Relaxed structures from a DFT study of Cl on O's site in amorphous In-Ga-Zn oxide (In:Ga:Zn = 1:2:1)

They can include metastable forms and reference structures, such as a clean host or a free molecule. Learned potentials proposed many of the starting structures, and made any amorphous part.

A periodic cell (ClGa36In18O98Zn18, charge +1), relaxed in r2SCAN:
171
Lattice="13.0226 0 0 0 13.0226 0 0 0 13.0226" pbc="T T T"
Ga 3.919 2.696 0.006
O 11.014 12.96 0.109
O 0.897 12.155 0.214
Zn 7.099 1.552 0.336
O 2.097 6.569 0.486
O 6.535 9.193 0.454
Ga 6.019 7.419 0.575
Zn 9.034 6.895 0.679
O 4.085 11.108 0.686
O 10.875 2.892 0.881
O 7.324 3.576 0.958
O 6.025 13.017 1.04
Ga 10.918 9.207 1.062
Zn 2.237 11.01 1.058
O 1.422 9.327 1.392
O 9.897 5.393 1.634
O 11.941 7.711 1.611
In 12.361 12.226 1.593
O 8.6 1.24 1.663
O 4.54 2.45 1.75
O 9.289 8.56 1.707
In 5.941 10.842 1.749
In 9.122 3.243 2.113
In 5.551 4.437 2.088
In 1.617 5.541 2.198
O 5.765 6.589 2.204
O 11.591 10.47 2.175
O 8.045 11.366 2.23
Zn 12.427 2.905 2.311
Ga 11.478 6.085 2.327
O 12.761 4.796 2.443
Zn 5.003 0.681 2.604
O 1.391 2.339 2.629
O 3.33 4.628 2.751
Zn 0.303 8.554 2.751
Ga 8.479 9.682 2.925
Ga 8.204 0.038 2.952
O 12.25 0.874 2.964
Ga 3.149 2.814 3.013
O 1.09 11.956 3.07
O 6.72 9.231 3.171
O 4.981 11.754 3.447
Ga 1.128 0.777 3.575
O 10.708 3.066 3.615
O 1.161 6.985 3.589
Ga 5.688 7.808 3.632
O 4.055 8.657 3.715
O 6.707 0.76 3.869
O 3.476 1.206 3.918
O 8.088 3.938 3.862
O 5.296 3.718 4.056
O 9.652 0.012 4.174
O 11.127 6.408 4.191
Zn 3.702 10.549 4.186
Ga 10.948 1.355 4.262
O 9.579 9.742 4.411
Ga 0.454 10.809 4.424
O 12.577 9.167 4.526
Zn 10.796 8.305 4.607
In 9.717 4.846 4.779
In 2.651 7.709 4.898
In 6.82 2.667 5.023
O 5.932 6.692 5.058
O 2.036 10.117 5.069
Ga 5.597 12.592 5.056
Ga 4.959 5.117 5.221
Zn 12.929 6.007 5.231
O 1.155 0.933 5.4
In 10.276 11.44 5.368
O 0.64 4.215 5.507
O 3.278 5.663 5.604
Cl 7.285 11.17 5.598
O 12.352 11.682 5.599
O 3.974 11.956 5.924
O 11.566 1.283 5.977
In 3.152 0.907 6.06
O 8.932 6.344 6.096
O 5.573 1.05 6.246
O 1.089 7.255 6.221
Zn 12.261 3.138 6.285
O 10.4 3.739 6.323
Ga 2.209 4.344 6.41
Ga 12.95 0.141 6.649
O 8.042 2.066 6.587
O 6.028 4.41 6.594
Zn 7.099 6.149 6.607
Zn 12.869 8.718 6.582
O 3.293 2.88 6.704
O 3.634 8.613 6.666
O 10.883 8.623 6.873
O 11.844 6.043 7.078
In 2.672 10.624 7.102
Ga 10.249 6.826 7.289
Ga 9.448 2.858 7.538
O 10.212 11.527 7.48
O 1.566 12.536 7.509
Ga 6.899 1.042 7.63
Zn 4.88 3.336 7.789
Ga 5.013 8.471 7.873
O 1.069 9.413 7.926
Zn 7.188 10.894 7.898
In 2.171 7.348 7.995
O 6.475 7.371 8.048
O 2.071 5.15 8.116
O 8.424 9.48 8.143
O 12.531 3.287 8.171
Ga 10.224 9.808 8.178
O 5.401 10.249 8.214
O 12.288 0.289 8.485
O 7.387 12.614 8.588
O 9.504 1.441 8.722
O 6.072 2.104 8.831
In 12.876 5.252 8.751
Ga 10.474 12.93 8.752
O 9.273 6.855 8.942
O 9.139 4.015 8.962
O 3.839 7.85 9.133
Ga 7.843 8.018 9.056
O 2.864 11.064 9.228
Ga 1.317 12.21 9.345
O 0.696 7.082 9.453
O 4.088 3.551 9.616
In 12.827 2.07 9.746
O 10.931 9.341 9.81
Ga 4.567 10.842 9.792
Ga 2.619 4.584 9.853
Ga 9.682 5.383 10.052
In 0.764 9.052 10.083
O 11.455 5.743 10.201
O 0.308 11.036 10.335
O 1.273 0.686 10.447
Ga 5.533 2.782 10.441
O 0.977 3.876 10.358
O 10.174 12.128 10.371
In 8.95 2.593 10.541
Zn 7.025 12.809 10.463
O 5.111 12.387 10.584
O 8.023 8.625 10.813
O 5.188 9.431 10.843
O 7.005 3.754 10.869
O 3.135 6.002 10.867
O 11.056 2.191 10.956
Ga 3.885 7.92 10.966
Zn 11.6 11.02 10.966
Ga 9.848 8.813 11.22
O 2.404 8.894 11.481
O 8.122 0.994 11.665
O 9.235 4.558 11.678
Ga 12.035 6.706 11.684
Ga 6.768 9.689 11.734
O 7.485 11.356 11.779
O 5.312 1.882 12.036
O 12.906 8.284 11.953
O 10.277 7.312 12.16
Ga 1.342 0.649 12.319
Zn 0.737 3.932 12.309
In 9.271 12.228 12.301
Ga 7.079 4.646 12.445
O 10.396 10.146 12.458
In 4.604 12.77 12.534
Ga 3.517 5.629 12.626
O 4.562 7.256 12.553
Ga 11.409 1.666 12.664
O 0.2 2.027 12.743
O 12.462 5.288 12.753
O 3.009 1.025 12.906
O 2.593 3.956 12.878
Zn 10.705 4.556 12.902
O 7.384 6.413 12.862
O 5.101 4.588 13.002
Ga 1.492 8.229 12.959

A periodic cell (ClGa36In18O98Zn18, charge +1), relaxed in HSE06:
171
Lattice="13.0226 0 0 0 13.0226 0 0 0 13.0226" pbc="T T T"
O 10.998 12.964 0.114
O 0.892 12.162 0.218
Zn 7.122 1.553 0.34
O 2.12 6.56 0.497
O 6.509 9.203 0.451
Ga 6.012 7.423 0.575
Zn 9.037 6.888 0.694
O 4.096 11.127 0.688
O 10.866 2.886 0.883
O 6.032 -0.001 1.034
O 7.321 3.585 0.973
Zn 2.24 10.984 1
Ga 10.9 9.197 1.055
O 1.426 9.312 1.366
O 9.911 5.389 1.64
O 11.925 7.708 1.618
In 12.347 12.204 1.575
O 8.596 1.259 1.696
O 4.518 2.449 1.728
O 9.274 8.57 1.708
In 5.937 10.851 1.759
In 9.122 3.252 2.126
In 5.513 4.439 2.075
In 1.638 5.564 2.218
O 5.726 6.595 2.198
O 11.585 10.457 2.151
Zn 12.415 2.919 2.315
Ga 11.488 6.078 2.337
O 8.025 11.371 2.262
O 12.788 4.808 2.424
Zn 5.037 0.701 2.608
O 1.371 2.281 2.65
Zn 0.299 8.556 2.735
O 3.305 4.584 2.755
O 12.204 0.849 2.95
Ga 8.471 9.686 2.933
Ga 8.206 0.043 2.966
Ga 3.12 2.774 2.987
O 1.037 11.943 3.079
O 6.715 9.226 3.163
O 4.986 11.757 3.455
Ga 1.024 0.745 3.586
O 10.726 3.069 3.613
O 1.185 7.008 3.586
Ga 5.681 7.81 3.628
O 4.053 8.659 3.743
O 6.716 0.769 3.881
O 3.573 1.25 3.941
O 8.134 3.921 3.889
O 5.355 3.764 4.038
O 9.64 0.021 4.203
O 11.129 6.401 4.196
Zn 3.713 10.55 4.216
Ga 10.933 1.361 4.263
O 9.58 9.751 4.411
Ga 0.447 10.808 4.445
O 12.585 9.165 4.526
Zn 10.805 8.314 4.61
In 9.731 4.848 4.8
In 2.654 7.714 4.911
In 6.828 2.676 5.017
O 5.939 6.706 5.054
O 2.033 10.139 5.089
Ga 5.593 12.605 5.054
Ga 4.975 5.13 5.215
Zn 12.928 6.006 5.256
O 1.182 0.876 5.396
In 10.266 11.443 5.369
O 0.646 4.218 5.523
O 3.288 5.662 5.587
Cl 7.27 11.167 5.586
O 12.33 11.675 5.605
O 11.61 1.29 5.947
O 3.972 11.977 5.936
In 3.175 0.932 6.019
O 8.942 6.337 6.106
O 5.58 1.056 6.243
O 1.097 7.258 6.223
Zn 12.261 3.143 6.309
O 10.391 3.719 6.326
Ga 2.221 4.353 6.407
O 8.021 2.088 6.598
O 6.022 4.422 6.594
Zn 7.099 6.164 6.606
Zn 12.877 8.718 6.599
Ga 12.949 0.125 6.653
O 3.283 2.878 6.714
O 3.63 8.622 6.676
O 10.885 8.624 6.883
O 11.84 6.044 7.09
In 2.663 10.637 7.109
Ga 10.25 6.832 7.298
Ga 9.425 2.868 7.547
O 10.198 11.527 7.473
O 1.528 12.498 7.527
Ga 6.886 1.052 7.633
Zn 4.877 3.346 7.791
Ga 5.01 8.477 7.877
O 1.089 9.403 7.939
Zn 7.181 10.902 7.883
In 2.18 7.349 7.99
O 6.474 7.384 8.049
O 2.079 5.157 8.109
O 12.527 3.304 8.191
O 8.413 9.484 8.152
Ga 10.207 9.811 8.172
O 5.403 10.247 8.222
O 12.263 0.315 8.467
O 7.374 12.621 8.579
O 9.494 1.449 8.726
Ga 10.464 12.94 8.737
O 6.056 2.103 8.835
In 12.882 5.259 8.754
O 9.262 6.851 8.94
O 9.134 4.013 8.973
O 3.844 7.838 9.129
Ga 7.84 8.019 9.059
O 2.882 11.079 9.225
O 0.706 7.082 9.429
Ga 1.323 12.192 9.356
O 4.107 3.587 9.621
In 12.816 2.067 9.738
Ga 2.62 4.589 9.845
O 10.897 9.336 9.805
Ga 4.575 10.844 9.795
Ga 9.688 5.382 10.048
In 0.795 9.034 10.085
O 11.453 5.77 10.184
O 0.988 3.865 10.343
O 0.316 11.005 10.326
O 1.236 0.671 10.447
Ga 5.542 2.8 10.44
O 10.2 12.128 10.352
Zn 7.029 12.807 10.46
In 8.964 2.6 10.551
O 5.124 12.369 10.611
O 8.013 8.613 10.818
O 5.193 9.431 10.839
O 7.018 3.752 10.892
O 3.119 6.008 10.864
Zn 11.599 10.981 10.934
O 11.061 2.181 10.961
Ga 3.895 7.916 10.959
Ga 9.833 8.807 11.222
O 2.416 8.884 11.481
O 8.14 0.995 11.661
O 9.254 4.558 11.667
Ga 12.025 6.701 11.684
Ga 6.767 9.692 11.735
O 7.522 11.341 11.757
O 12.928 8.255 11.935
O 5.307 1.891 12.023
O 10.282 7.323 12.173
Ga 1.332 0.648 12.315
Zn 0.744 3.925 12.29
In 9.294 12.228 12.253
O 10.398 10.136 12.448
Ga 7.063 4.647 12.464
O 4.579 7.24 12.528
In 4.612 12.78 12.541
Ga 3.521 5.624 12.61
Ga 11.41 1.665 12.671
O 0.198 2.023 12.746
O 12.461 5.278 12.729
O 2.606 3.949 12.847
O 3.008 1.017 12.865
Zn 10.708 4.55 12.91
O 7.382 6.408 12.888
Ga 1.501 8.203 12.949
Ga 3.912 2.684 13.009
O 5.103 4.596 13.004

A periodic cell (ClGa36In18O98Zn18, charge -1), relaxed in r2SCAN:
171
Lattice="13.0226 0 0 0 13.0226 0 0 0 13.0226" pbc="T T T"
Ga 3.936 2.682 0.027
O 5.143 4.562 0.041
Zn 7.032 1.55 0.17
O 0.939 12.138 0.234
O 6.554 9.158 0.424
O 2.138 6.549 0.507
O 4.128 11.023 0.542
Zn 9.093 6.91 0.644
Ga 6.045 7.389 0.572
Zn 2.287 10.877 0.826
O 10.856 2.81 0.913
O 8.656 0.737 1.029
O 7.393 3.438 0.991
O 5.973 12.994 1.032
Ga 10.921 9.229 1.094
O 1.426 9.286 1.355
O 9.954 5.397 1.602
O 11.959 7.73 1.604
O 9.287 8.565 1.691
In 5.923 10.783 1.73
In 12.413 12.232 1.657
O 4.516 2.44 1.779
In 9.205 3.167 2.202
In 5.57 4.403 2.151
O 5.715 6.557 2.191
O 11.647 10.464 2.195
O 12.846 4.856 2.344
In 1.707 5.599 2.276
Ga 11.516 6.101 2.325
O 7.997 11.305 2.28
Zn 12.46 2.974 2.388
Zn 4.859 0.612 2.549
Ga 8.085 0.077 2.661
O 1.348 2.324 2.681
O 3.366 4.585 2.831
Zn 0.3 8.594 2.766
O 12.152 0.892 2.991
Ga 3.11 2.779 3.036
Ga 8.468 9.628 2.983
O 6.689 9.162 3.103
O 1.016 12.001 3.187
O 4.85 11.688 3.37
O 9.043 1.392 3.604
O 1.182 7.031 3.635
Ga 5.667 7.763 3.633
O 6.566 0.665 3.696
Ga 1.008 0.806 3.679
O 10.912 3.264 3.673
O 4.032 8.605 3.735
O 8.141 4.087 3.804
O 3.437 1.192 3.942
O 5.445 3.678 4.124
O 11.177 6.448 4.185
Zn 3.62 10.493 4.159
Ga 10.8 1.431 4.267
O 12.578 9.168 4.53
O 9.51 9.688 4.467
Ga 0.424 10.826 4.519
Zn 10.777 8.344 4.654
In 7.083 2.483 4.751
In 9.781 4.906 4.795
In 2.671 7.684 4.984
Ga 5.504 12.533 4.984
O 5.963 6.678 5.057
O 2.013 10.069 5.105
In 10.247 11.687 5.247
Ga 5.032 5.073 5.281
Zn 12.93 6.05 5.261
O 1.126 1.004 5.488
O 0.66 4.258 5.503
Cl 7.069 11.008 5.508
O 3.318 5.64 5.578
O 12.449 11.576 5.842
O 11.55 1.299 5.944
O 3.892 11.961 5.902
In 3.149 0.935 6.09
O 5.562 0.996 6.147
O 8.95 6.374 6.114
Zn 12.264 3.14 6.235
O 10.378 3.71 6.318
O 1.091 7.268 6.297
Ga 2.22 4.379 6.428
O 7.981 2.111 6.575
Zn 12.887 8.787 6.563
Ga 12.921 0.145 6.71
O 3.297 2.908 6.734
Zn 7.123 6.19 6.657
O 3.619 8.641 6.73
O 5.978 4.58 6.783
O 10.925 8.605 6.894
O 11.814 5.994 7.061
In 2.626 10.662 7.123
Ga 10.26 6.854 7.315
Ga 9.41 2.852 7.525
O 10.24 11.563 7.537
Ga 6.813 1.051 7.551
O 1.585 12.591 7.583
Zn 4.873 3.408 7.82
Zn 7.24 10.884 7.789
Ga 5.018 8.489 7.912
O 1.029 9.445 7.986
O 12.66 3.273 8.11
O 2.083 5.199 8.137
In 2.133 7.425 8.103
O 6.508 7.441 8.081
O 8.494 9.51 8.136
Ga 10.306 9.854 8.164
O 5.445 10.258 8.238
O 12.276 0.323 8.538
O 7.379 12.62 8.461
O 9.54 1.455 8.715
In 12.877 5.244 8.717
O 6.017 2.084 8.802
Ga 10.458 12.899 8.82
O 9.116 4.029 8.949
O 9.261 6.857 8.951
Ga 7.888 8.085 9.074
O 3.863 7.833 9.175
O 2.859 11.062 9.254
Ga 1.319 12.212 9.403
O 0.606 7.095 9.486
In 12.842 2.084 9.729
O 4.073 3.551 9.659
O 11.043 9.286 9.767
Ga 4.577 10.857 9.775
Ga 2.61 4.593 9.866
Ga 9.64 5.395 10.065
In 0.461 9.089 10.094
O 11.431 5.652 10.163
Zn 7.043 12.766 10.33
Ga 5.551 2.781 10.425
O 0.978 3.869 10.373
O 0.238 11.109 10.414
O 1.282 0.701 10.498
In 8.981 2.6 10.502
O 10.136 12.173 10.486
O 5.103 12.439 10.502
O 8.09 8.717 10.815
O 6.984 3.791 10.871
O 3.084 6.01 10.896
O 5.17 9.471 10.875
O 11.095 2.214 10.984
Ga 3.843 7.98 11.002
Ga 9.952 8.907 11.207
O 8.003 1.049 11.449
Zn 11.69 11.447 11.384
O 2.307 8.889 11.463
Ga 11.986 6.647 11.63
O 9.227 4.523 11.691
Ga 6.787 9.719 11.725
O 7.427 11.415 11.789
O 5.305 1.887 12.026
O 10.23 7.284 12.039
O 12.839 8.221 11.982
Zn 0.764 3.944 12.329
Ga 1.375 0.659 12.362
In 9.145 12.426 12.425
Ga 7.137 4.588 12.492
O 4.596 7.236 12.522
O 10.459 10.16 12.504
In 4.641 12.736 12.469
Ga 3.558 5.615 12.625
Ga 11.479 1.645 12.674
O 12.435 5.25 12.707
O 0.252 2.043 12.815
O 3.053 0.991 12.939
O 2.626 3.945 12.882
Zn 10.698 4.5 12.931
O 7.416 6.356 12.917
Ga 1.439 8.156 12.933
O 11.23 12.854 12.96

A periodic cell (ClGa36In18O98Zn18, charge -1), relaxed in HSE06:
171
Lattice="13.0226 0 0 0 13.0226 0 0 0 13.0226" pbc="T T T"
Ga 3.93 2.67 0.007
O 5.146 4.567 0.051
Zn 7.051 1.547 0.173
O 0.941 12.149 0.253
O 6.525 9.165 0.421
O 2.17 6.551 0.518
Zn 9.1 6.905 0.647
Ga 6.036 7.391 0.573
O 4.131 11.044 0.563
Zn 2.285 10.873 0.825
O 10.843 2.804 0.908
O 8.659 0.677 1.008
O 7.403 3.434 1.002
O 5.973 13.002 1.028
Ga 10.908 9.226 1.099
O 1.431 9.274 1.339
O 9.976 5.393 1.595
O 11.945 7.729 1.615
In 12.396 12.218 1.642
O 9.275 8.569 1.687
In 5.918 10.789 1.744
O 4.492 2.441 1.759
In 5.51 4.411 2.147
In 9.222 3.234 2.206
O 5.662 6.564 2.184
O 11.633 10.465 2.186
O 12.875 4.87 2.322
In 1.727 5.62 2.283
Ga 11.529 6.095 2.332
O 7.97 11.299 2.315
Zn 12.465 2.988 2.371
Zn 4.902 0.632 2.562
Ga 8.113 0.071 2.661
O 1.325 2.273 2.707
O 3.338 4.547 2.836
Zn 0.307 8.583 2.757
O 12.113 0.873 2.974
Ga 3.079 2.743 3.011
Ga 8.455 9.62 2.987
O 6.679 9.148 3.087
O 0.969 11.992 3.192
O 4.86 11.692 3.384
O 9.052 1.431 3.562
O 1.21 7.038 3.637
Ga 5.653 7.764 3.63
O 6.604 0.664 3.71
Ga 0.909 0.78 3.7
O 10.935 3.289 3.663
O 8.193 4.105 3.83
O 4.029 8.613 3.772
O 3.519 1.226 3.95
O 5.505 3.712 4.111
Ga 10.794 1.468 4.249
O 11.185 6.442 4.186
Zn 3.633 10.501 4.209
O 12.59 9.158 4.528
O 9.498 9.675 4.464
Ga 0.409 10.823 4.532
In 7.126 2.492 4.716
Zn 10.789 8.358 4.652
In 9.806 4.921 4.828
O 5.971 6.684 5.047
In 2.676 7.685 5.002
Ga 5.516 12.527 4.988
O 2 10.089 5.129
In 10.206 11.705 5.239
Ga 5.05 5.079 5.281
Zn 12.938 6.045 5.277
O 1.16 0.94 5.49
O 0.667 4.257 5.521
Cl 7.037 10.965 5.508
O 3.33 5.637 5.562
O 12.413 11.572 5.832
O 11.598 1.301 5.888
O 3.886 11.964 5.91
In 3.186 0.955 6.043
O 8.962 6.373 6.132
O 5.554 0.976 6.151
Zn 12.263 3.138 6.258
O 10.363 3.673 6.31
O 1.101 7.269 6.302
Ga 2.234 4.384 6.425
O 7.951 2.13 6.566
Zn 12.897 8.789 6.575
Ga 12.914 0.12 6.713
O 3.295 2.906 6.737
Zn 7.12 6.214 6.656
O 3.614 8.65 6.744
O 5.964 4.61 6.798
O 10.933 8.613 6.915
O 11.802 5.989 7.064
In 2.611 10.674 7.133
Ga 10.264 6.872 7.328
Ga 6.796 1.061 7.547
Ga 9.373 2.863 7.529
O 10.225 11.569 7.545
O 1.532 12.54 7.608
Zn 4.87 3.422 7.827
Zn 7.24 10.89 7.785
Ga 5.015 8.499 7.92
O 1.045 9.433 8.003
O 12.649 3.291 8.128
O 2.088 5.202 8.132
In 2.141 7.426 8.104
O 6.512 7.463 8.082
O 8.493 9.52 8.161
Ga 10.3 9.865 8.172
O 5.45 10.258 8.253
O 12.237 0.36 8.515
O 7.358 12.629 8.452
O 9.512 1.467 8.714
In 12.881 5.252 8.711
O 6.012 2.093 8.803
Ga 10.438 12.916 8.812
O 9.104 4.033 8.952
O 9.259 6.861 8.956
Ga 7.889 8.089 9.081
O 3.87 7.815 9.171
O 2.875 11.075 9.256
Ga 1.322 12.188 9.422
O 0.612 7.094 9.463
In 12.83 2.081 9.718
O 4.088 3.574 9.669
O 11.028 9.297 9.775
Ga 4.585 10.862 9.781
Ga 2.61 4.592 9.858
Ga 9.648 5.396 10.057
O 11.435 5.672 10.146
In 0.475 9.071 10.098
Zn 7.042 12.774 10.328
Ga 5.562 2.795 10.425
O 0.99 3.848 10.357
O 0.24 11.082 10.418
O 1.237 0.683 10.501
In 8.989 2.612 10.506
O 10.14 12.191 10.48
O 5.109 12.427 10.532
O 8.085 8.701 10.827
O 6.988 3.8 10.893
O 3.065 6.009 10.893
O 5.172 9.472 10.874
O 11.099 2.21 10.986
Ga 3.852 7.977 10.992
Ga 9.945 8.897 11.21
O 8.011 1.063 11.44
Zn 11.675 11.42 11.363
O 2.316 8.876 11.457
Ga 11.983 6.639 11.629
O 9.245 4.523 11.672
Ga 6.788 9.72 11.727
O 7.458 11.401 11.762
O 5.308 1.896 12.02
O 10.238 7.282 12.044
O 12.863 8.192 11.968
Zn 0.774 3.931 12.307
Ga 1.361 0.656 12.361
In 9.149 12.435 12.396
Ga 7.113 4.585 12.517
O 4.619 7.215 12.488
O 10.467 10.14 12.501
In 4.642 12.741 12.483
Ga 3.562 5.611 12.608
Ga 11.477 1.639 12.674
O 12.442 5.236 12.683
O 0.247 2.04 12.823
O 3.049 0.989 12.89
O 2.64 3.942 12.862
Zn 10.709 4.488 12.917
Ga 1.455 8.143 12.924
O 11.233 12.851 12.949
O 7.412 6.343 12.956
